Relaxed structures: P4/nmm CaHI(001) on Pa-3 SrN2O6(100)

4 cells of CaHI(001) on 1 of SrN2O6(100), with [010] along [010]; the film is strained by −4.2% and −4.2% in the plane and +6.7% along its normal. The learned potential PET-MAD placed the film on the substrate, for up to three pairs of terminations. DFT then relaxed up to 6 Å on each side of the interface, with the rest of the substrate held and the rest of the film rigid, and the same atoms of each slab alone.

The interface (24 Ca, 24 H, 24 I, 20 N, 60 O and 10 Sr atoms), relaxed in r2SCAN+rVV10:
162
Lattice="7.684 0 0 0 7.684 0 0 0 60.48" pbc="T T F"
O 5.632 3.276 7.042
O 5.904 7.111 7.039
O 7.386 2.014 7.275
O 4.137 5.858 7.282
N 6.281 2.42 7.653
N 5.249 6.258 7.655
O 5.785 1.939 8.735
O 5.745 5.778 8.737
Sr 7.615 0.006 8.977
O 2.247 1.552 8.954
Sr 3.914 3.849 8.979
O 1.594 5.395 8.958
N 2.687 1.147 10.056
N 1.154 4.989 10.06
O 2.175 0.143 10.601
O 3.623 1.745 10.621
O 1.659 3.982 10.602
O 0.217 5.588 10.625
O 5.991 0.169 11.087
O 7.496 1.721 11.136
O 5.527 4.004 11.094
O 4.031 5.565 11.134
N 6.476 1.188 11.623
N 5.048 5.03 11.624
O 5.94 1.676 12.641
O 5.586 5.518 12.641
Sr 3.842 0 12.81
Sr 0 3.842 12.81
O 2.098 2.166 12.978
O 1.744 6.008 12.978
N 2.646 2.646 14.005
N 1.195 6.488 14.005
O 3.674 2.098 14.485
O 0.168 5.94 14.485
O 2.166 3.674 14.554
O 1.676 7.516 14.554
O 6.008 3.674 14.908
O 5.518 7.516 14.908
O 7.516 2.098 14.976
O 4.011 5.94 14.976
N 6.488 2.646 15.456
N 5.037 6.488 15.456
O 5.94 2.166 16.483
O 5.586 6.008 16.483
Sr 0 0 16.652
Sr 3.842 3.842 16.652
O 2.098 1.676 16.82
O 1.744 5.518 16.82
N 2.646 1.195 17.847
N 1.195 5.037 17.847
O 3.674 1.744 18.327
O 0.168 5.586 18.327
O 2.166 0.168 18.396
O 1.676 4.011 18.396
O 6.008 0.168 18.75
O 5.518 4.011 18.75
O 7.516 1.744 18.818
O 4.011 5.586 18.818
N 6.488 1.195 19.298
N 5.037 5.037 19.298
O 5.94 1.676 20.325
O 5.586 5.518 20.325
Sr 3.842 0 20.494
Sr 0 3.842 20.494
O 2.1 2.159 20.684
O 1.738 6.005 20.68
N 2.638 2.648 21.703
N 1.205 6.489 21.704
O 3.648 2.102 22.201
O 2.16 3.682 22.227
O 0.189 5.946 22.197
O 1.679 7.527 22.225
O 7.468 2.1 22.637
O 4.052 5.947 22.641
O 6.03 3.716 22.674
O 5.489 7.562 22.679
N 6.537 2.701 23.209
N 4.985 6.547 23.215
Sr 0.033 0.008 24.309
O 6.093 2.284 24.307
Sr 3.807 3.851 24.31
O 5.43 6.129 24.312
O 1.86 1.957 24.535
O 1.977 5.794 24.532
N 2.417 1.414 25.554
N 1.424 5.257 25.554
O 3.563 1.768 25.869
O 0.277 5.608 25.87
O 1.785 0.55 26.184
O 2.057 4.394 26.186
I 0.006 3.245 28.919
I 3.866 3.255 28.949
I 3.86 7.087 28.918
I 7.683 7.096 28.951
Ca 1.932 1.333 30.579
Ca 5.775 1.333 30.597
Ca 1.934 5.175 30.579
Ca 5.774 5.175 30.597
H 1.932 3.255 31.847
H 1.934 7.097 31.847
H 0.016 1.338 31.856
H 3.85 1.335 31.852
H 5.776 3.255 31.86
H 0.016 5.177 31.852
H 3.85 5.18 31.856
H 5.773 7.097 31.86
Ca 0.014 3.258 33.123
Ca 3.852 3.258 33.121
Ca 0.013 7.1 33.12
Ca 3.852 7.1 33.123
I 1.933 1.338 34.774
I 5.775 1.338 34.774
I 1.933 5.18 34.774
I 5.775 5.18 34.774
I 0.011 3.26 38.234
I 3.853 3.26 38.234
I 0.011 7.102 38.234
I 3.853 7.102 38.234
Ca 1.933 1.338 39.91
Ca 5.775 1.338 39.91
Ca 1.933 5.18 39.91
Ca 5.775 5.18 39.91
H 0.013 1.336 41.18
H 3.855 1.336 41.18
H 1.932 3.259 41.18
H 5.774 3.259 41.18
H 0.013 5.178 41.18
H 3.855 5.178 41.18
H 1.932 7.101 41.18
H 5.774 7.101 41.18
Ca 0.012 3.259 42.45
Ca 3.854 3.259 42.45
Ca 0.012 7.101 42.45
Ca 3.854 7.101 42.45
I 1.933 1.338 44.121
I 5.775 1.338 44.121
I 1.933 5.18 44.121
I 5.775 5.18 44.121
I 0.011 3.26 47.582
I 3.853 3.26 47.582
I 0.011 7.102 47.582
I 3.853 7.102 47.582
Ca 1.933 1.338 49.257
Ca 5.775 1.338 49.257
Ca 1.933 5.18 49.257
Ca 5.775 5.18 49.257
H 0.011 1.337 50.519
H 3.853 1.337 50.519
H 1.931 3.26 50.519
H 5.773 3.26 50.519
H 0.011 5.179 50.519
H 3.853 5.179 50.519
H 1.931 7.102 50.519
H 5.773 7.102 50.519
Ca 0.01 3.26 51.787
Ca 3.852 3.26 51.787
Ca 0.01 7.102 51.787
Ca 3.852 7.102 51.787
I 1.932 1.339 53.45
I 5.774 1.339 53.45
I 1.932 5.181 53.45
I 5.774 5.181 53.45

The strained slab of P4/nmm CaHI(001) alone (24 Ca, 24 H and 24 I atoms), relaxed in r2SCAN+rVV10:
72
Lattice="7.684 0 0 0 7.684 0 0 0 38.4" pbc="T T F"
I 0.016 3.286 6.938
I 3.858 3.288 6.938
I 0.013 7.13 6.936
I 3.856 7.128 6.936
Ca 1.935 1.366 8.6
Ca 5.776 1.367 8.601
Ca 1.934 5.208 8.599
Ca 5.777 5.211 8.603
H 0.011 1.367 9.867
H 3.855 1.367 9.868
H 1.935 3.285 9.868
H 5.778 3.288 9.868
H 0.014 5.209 9.868
H 3.855 5.21 9.864
H 1.935 7.127 9.866
H 5.777 7.126 9.864
Ca 0.014 3.287 11.131
Ca 3.856 3.287 11.131
Ca 0.015 7.128 11.13
Ca 3.856 7.129 11.131
I 1.937 1.365 12.787
I 5.779 1.365 12.787
I 1.937 5.207 12.787
I 5.779 5.207 12.787
I 0.016 3.286 16.248
I 3.858 3.286 16.248
I 0.016 7.128 16.248
I 3.858 7.128 16.248
Ca 1.938 1.365 17.923
Ca 5.78 1.365 17.923
Ca 1.938 5.206 17.923
Ca 5.78 5.206 17.923
H 0.018 1.362 19.194
H 3.86 1.362 19.194
H 1.937 3.285 19.194
H 5.779 3.285 19.194
H 0.018 5.205 19.194
H 3.86 5.205 19.194
H 1.937 7.127 19.194
H 5.779 7.127 19.194
Ca 0.016 3.285 20.464
Ca 3.858 3.285 20.464
Ca 0.016 7.128 20.464
Ca 3.858 7.128 20.464
I 1.937 1.365 22.135
I 5.779 1.365 22.135
I 1.937 5.207 22.135
I 5.779 5.207 22.135
I 0.016 3.286 25.596
I 3.858 3.286 25.596
I 0.016 7.128 25.596
I 3.858 7.128 25.596
Ca 1.938 1.365 27.271
Ca 5.78 1.365 27.271
Ca 1.938 5.206 27.271
Ca 5.78 5.206 27.271
H 0.015 1.364 28.533
H 3.857 1.364 28.533
H 1.936 3.286 28.533
H 5.778 3.286 28.533
H 0.015 5.206 28.533
H 3.857 5.206 28.533
H 1.936 7.128 28.533
H 5.778 7.128 28.533
Ca 0.014 3.287 29.801
Ca 3.856 3.287 29.801
Ca 0.014 7.129 29.801
Ca 3.856 7.129 29.801
I 1.937 1.366 31.464
I 5.779 1.366 31.464
I 1.937 5.208 31.464
I 5.779 5.208 31.464
